Relaxed structures: P63/mmc Nd(0001) on P-3m1 TiTe2(0001)

1 cell of Nd(0001) on 1 of TiTe2(0001), with [1-210] along [11-20]; the film is strained by +2.5% and +2.5% in the plane and −2.9% along its normal. The learned potential PET-MAD placed the film on the substrate, for up to three pairs of terminations. DFT then relaxed up to 6 Å on each side of the interface, with the rest of the substrate held and the rest of the film rigid, and the same atoms of each slab alone.

The interface (4 Nd, 4 Te and 2 Ti atoms), relaxed in r2SCAN+rVV10:
10
Lattice="3.7823 0 0 -1.8912 3.2756 0 0 0 34.56" pbc="T T F"
Te 1.885 1.087 6.832
Ti 1.88 3.262 8.549
Te -0.008 2.182 10.257
Te 1.882 1.096 13.498
Ti 3.775 0.004 15.154
Te -0.011 2.183 16.913
Nd 1.871 3.265 19.265
Nd 1.795 1.04 22.195
Nd 1.676 3.121 25.181
Nd 1.667 0.934 27.922

The slab of P-3m1 TiTe2(0001) alone (4 Te and 2 Ti atoms), relaxed in r2SCAN+rVV10:
6
Lattice="3.7823 0 0 -1.8912 3.2756 0 0 0 23.04" pbc="T T F"
Te 1.885 1.087 6.519
Ti 1.88 3.262 8.236
Te -0.008 2.182 9.944
Te 1.889 1.093 13.152
Ti 3.776 0.005 14.845
Te -0.014 2.192 16.557

The strained slab of P63/mmc Nd(0001) alone (4 Nd atoms), relaxed in r2SCAN+rVV10:
4
Lattice="3.7823 0 0 -1.8912 3.2756 0 0 0 21.6" pbc="T T F"
Nd 1.498 2.837 6.442
Nd 1.492 0.657 9.224
Nd 1.431 2.879 12.296
Nd 1.422 0.692 15.037
